Relaxed point defects in GeO2 (P42/mnm)

Each is one defect in a periodic cell, named by the atoms that it adds and removes. Nearby atoms may have rearranged, and its site needn't be the most stable one. Unless it was free, the lattice is the bulk crystal's, which may come from another functional.

Mn in place of one Ge atom (Ge31MnO64, charge +1, atomic moments summing to 3.8 μB), relaxed in r2SCAN:
96
Lattice="0 8.821 -5.7402 8.821 0 -5.7402 -8.821 0 -5.7402" pbc="T T T"
O 0.859 7.963 -15.787
O -1.345 7.477 -14.353
O 0.858 3.553 -12.916
O -0.859 5.271 -12.918
Ge -2.206 6.616 -12.917
Ge 2.203 6.618 -12.917
O -3.551 7.963 -12.918
O 0.858 7.963 -12.916
O 5.269 7.964 -12.916
O -1.351 3.07 -11.482
Ge -0.002 4.413 -11.481
O -3.065 5.757 -11.482
O 1.345 5.758 -11.482
O -5.753 7.472 -11.482
O -1.347 7.476 -11.482
O 3.063 7.476 -11.482
O -0.86 0.86 -10.047
Ge -2.207 2.208 -10.049
Ge 2.202 2.204 -10.045
O -3.553 3.553 -10.045
O 0.857 3.552 -10.047
O 5.269 3.553 -10.048
O -5.269 5.27 -10.046
O -0.859 5.272 -10.046
O 3.552 5.27 -10.048
Ge -6.615 6.615 -10.049
Ge -2.206 6.616 -10.048
Ge 2.204 6.618 -10.048
Ge 6.618 6.619 -10.045
O -3.551 7.963 -10.046
O 0.859 7.963 -10.047
O 5.269 7.964 -10.047
Ge -0.001 0.001 -8.613
O -3.063 1.346 -8.613
O 1.344 1.346 -8.613
O -5.759 3.064 -8.612
O -1.346 3.064 -8.613
O 3.063 3.064 -8.612
Ge -4.411 4.412 -8.611
Ge -0.001 4.411 -8.612
Ge 4.41 4.411 -8.612
O -7.476 5.76 -8.613
O -3.064 5.759 -8.612
O 1.345 5.76 -8.611
O 5.757 5.759 -8.612
O -5.759 7.477 -8.613
O -1.346 7.477 -8.611
O 3.062 7.476 -8.611
O -5.27 0.859 -7.176
O -0.86 0.86 -7.176
O 3.55 0.86 -7.178
Ge -6.619 2.204 -7.179
Ge -2.205 2.205 -7.177
Ge 2.205 2.207 -7.176
Ge 6.614 2.208 -7.174
O -3.553 3.553 -7.175
O 0.858 3.552 -7.178
O 5.268 3.553 -7.178
O -5.27 5.27 -7.175
O -0.858 5.271 -7.176
O 3.552 5.269 -7.178
Ge -2.203 6.619 -7.179
Ge 2.206 6.615 -7.175
O 0.858 7.963 -7.177
Ge -4.41 0 -5.742
Ge -0.001 0.001 -5.741
Ge 4.409 0.002 -5.741
O -7.478 1.345 -5.742
O -3.065 1.347 -5.742
O 1.346 1.347 -5.742
O 5.752 1.351 -5.741
O -5.762 3.061 -5.742
O -1.347 3.065 -5.742
O 3.064 3.066 -5.742
Ge -4.411 4.412 -5.741
Ge 0 4.41 -5.742
Ge 4.41 4.411 -5.741
O -3.06 5.762 -5.742
O 1.349 5.753 -5.742
O -1.344 7.478 -5.742
O -5.27 0.859 -4.307
O -0.86 0.861 -4.307
O 3.55 0.86 -4.305
Ge -2.205 2.205 -4.308
Ge 2.205 2.207 -4.308
O 0.858 3.552 -4.306
O -0.859 5.27 -4.307
Ge -4.411 0.001 -2.871
Ge -0.001 0.001 -2.872
Ge 4.41 0.001 -2.872
O -3.062 1.347 -2.871
O 1.344 1.346 -2.871
O -1.346 3.063 -2.871
Ge -0.001 4.411 -2.872
O -0.859 0.86 -1.436
Mn 0 0.001 -0.001

Mn in place of one Ge atom (Ge31MnO64, charge -1, atomic moments summing to 3.9 μB), loosely relaxed in r2SCAN:
96
Lattice="0 8.821 -5.7402 8.821 0 -5.7402 -8.821 0 -5.7402" pbc="T T T"
O 0.87 7.951 -15.755
O -1.354 7.468 -14.353
O 0.863 3.57 -12.922
O -0.861 5.272 -12.915
Ge -2.204 6.619 -12.921
Ge 2.204 6.617 -12.921
O -3.551 7.962 -12.915
O 0.857 7.964 -12.916
O 5.252 7.958 -12.922
O -1.35 3.07 -11.481
Ge 0 4.408 -11.482
O -3.063 5.76 -11.482
O 1.346 5.76 -11.483
O -5.753 7.473 -11.483
O -1.348 7.475 -11.482
O 3.061 7.476 -11.483
Ge 2.217 2.219 -10.056
Ge 6.602 6.604 -10.056
O 0.858 7.963 -10.05
O -0.877 0.878 -10.007
Ge -2.194 2.195 -10.043
O 5.272 3.549 -10.036
O -3.551 3.551 -10.049
O 0.862 3.569 -10.042
O -5.272 5.273 -10.05
O -0.861 5.272 -10.049
O 3.549 5.273 -10.036
Ge -6.63 6.63 -10.046
Ge -2.204 6.618 -10.044
Ge 2.205 6.617 -10.046
O -3.551 7.962 -10.049
O 5.252 7.959 -10.042
Ge -0.003 0.003 -8.626
O 5.751 1.349 -8.613
O -3.074 1.352 -8.607
O 1.354 1.355 -8.613
O -5.755 3.068 -8.614
O -1.352 3.075 -8.607
O 3.067 3.068 -8.61
O 7.472 3.071 -8.613
Ge -4.412 4.412 -8.616
Ge -0.001 4.411 -8.612
Ge 4.41 4.411 -8.607
O 1.35 5.749 -8.616
O -7.473 5.752 -8.61
O -3.068 5.755 -8.614
O 5.753 5.755 -8.61
O -5.752 7.474 -8.61
O -1.355 7.468 -8.611
O 3.073 7.471 -8.616
Ge 0.002 8.82 -8.598
O -5.254 0.864 -7.181
O -0.859 0.86 -7.174
O 3.55 0.862 -7.175
Ge -6.603 2.219 -7.167
Ge -2.206 2.207 -7.179
Ge 2.203 2.205 -7.18
Ge 6.628 2.193 -7.178
O -3.55 3.55 -7.187
O 0.859 3.551 -7.174
O 5.271 3.551 -7.174
O -5.273 5.274 -7.188
O -0.863 5.254 -7.181
O 3.55 5.272 -7.174
Ge -2.219 6.604 -7.168
Ge 2.193 6.628 -7.181
O 0.876 7.945 -7.217
Ge -4.415 0.002 -5.742
Ge -0.001 0.001 -5.742
Ge 4.413 0.001 -5.742
O -3.062 1.348 -5.741
O 1.346 1.348 -5.742
O -7.398 1.424 -5.742
O 5.752 1.35 -5.741
O -5.721 3.102 -5.742
O -1.347 3.063 -5.741
O 3.062 3.063 -5.742
Ge -4.411 4.411 -5.741
Ge -0.001 4.415 -5.741
Ge 4.41 4.411 -5.741
O -3.102 5.721 -5.741
O 1.349 5.753 -5.742
O -1.424 7.398 -5.742
O -5.253 0.865 -4.302
O -0.858 0.859 -4.308
O 3.549 0.861 -4.309
Ge -2.205 2.206 -4.303
Ge 2.203 2.205 -4.304
O 0.86 3.551 -4.308
O -0.865 5.253 -4.302
Ge -4.411 0.001 -2.871
Ge 4.41 0.001 -2.872
O 1.353 1.355 -2.871
Ge -0.001 4.411 -2.872
O -0.871 0.872 -1.468
Mn 0 0.001 -0.001

Mn in place of one Ge atom (Ge31MnO64, atomic moments summing to 2.9 μB), relaxed in r2SCAN:
96
Lattice="0 8.821 -5.7402 8.821 0 -5.7402 -8.821 0 -5.7402" pbc="T T T"
O 0.858 7.963 -15.786
O -1.346 7.477 -14.352
O 0.857 3.553 -12.916
O -0.859 5.271 -12.918
Ge -2.206 6.617 -12.918
Ge 2.204 6.618 -12.917
O -3.552 7.964 -12.918
O 0.858 7.963 -12.916
O 5.268 7.965 -12.916
O -1.352 3.069 -11.482
Ge -0.002 4.412 -11.481
O -3.064 5.758 -11.482
O 1.345 5.758 -11.482
O -5.754 7.471 -11.482
O -1.348 7.475 -11.482
O 3.064 7.476 -11.482
O -0.859 0.86 -10.047
Ge -2.206 2.207 -10.048
Ge 2.201 2.203 -10.045
O -3.554 3.554 -10.045
O 0.856 3.553 -10.047
O 5.268 3.553 -10.049
O -5.268 5.269 -10.045
O -0.859 5.271 -10.046
O 3.552 5.27 -10.049
Ge -6.616 6.616 -10.048
Ge -2.206 6.616 -10.047
Ge 2.204 6.618 -10.048
Ge 6.618 6.62 -10.045
O -3.552 7.964 -10.046
O 0.858 7.963 -10.048
O 5.268 7.965 -10.047
Ge -0.001 0.001 -8.614
O -3.063 1.347 -8.612
O 1.345 1.346 -8.612
O -5.759 3.064 -8.612
O -1.347 3.064 -8.612
O 3.062 3.064 -8.612
Ge -4.411 4.411 -8.611
Ge -0.001 4.411 -8.612
Ge 4.41 4.412 -8.613
O -7.476 5.76 -8.612
O -3.063 5.759 -8.612
O 1.346 5.759 -8.612
O 5.757 5.759 -8.612
O -5.759 7.476 -8.612
O -1.346 7.477 -8.612
O 3.062 7.476 -8.612
O -5.27 0.858 -7.176
O -0.86 0.86 -7.176
O 3.551 0.859 -7.177
Ge -6.62 2.203 -7.179
Ge -2.205 2.205 -7.177
Ge 2.205 2.207 -7.177
Ge 6.615 2.207 -7.175
O -3.553 3.553 -7.175
O 0.858 3.552 -7.177
O 5.267 3.554 -7.178
O -5.269 5.27 -7.175
O -0.857 5.271 -7.176
O 3.553 5.269 -7.178
Ge -2.203 6.62 -7.178
Ge 2.205 6.616 -7.175
O 0.858 7.963 -7.177
Ge -4.411 0 -5.742
Ge -0.001 0.001 -5.742
Ge 4.41 0.002 -5.741
O -7.476 1.346 -5.742
O -3.065 1.347 -5.742
O 1.347 1.348 -5.742
O 5.752 1.352 -5.741
O -5.763 3.06 -5.742
O -1.347 3.065 -5.742
O 3.063 3.065 -5.742
Ge -4.411 4.411 -5.741
Ge 0.001 4.411 -5.742
Ge 4.41 4.411 -5.741
O -3.06 5.763 -5.742
O 1.351 5.754 -5.742
O -1.346 7.477 -5.741
O -5.269 0.858 -4.307
O -0.86 0.86 -4.308
O 3.55 0.859 -4.306
Ge -2.205 2.205 -4.308
Ge 2.205 2.207 -4.307
O 0.857 3.552 -4.306
O -0.858 5.27 -4.307
Ge -4.411 0.001 -2.871
Ge -0.001 0.001 -2.87
Ge 4.41 0.001 -2.871
O -3.063 1.347 -2.871
O 1.344 1.346 -2.872
O -1.347 3.063 -2.871
Ge -0.001 4.411 -2.871
O -0.859 0.86 -1.437
Mn 0 0.001 -0.001
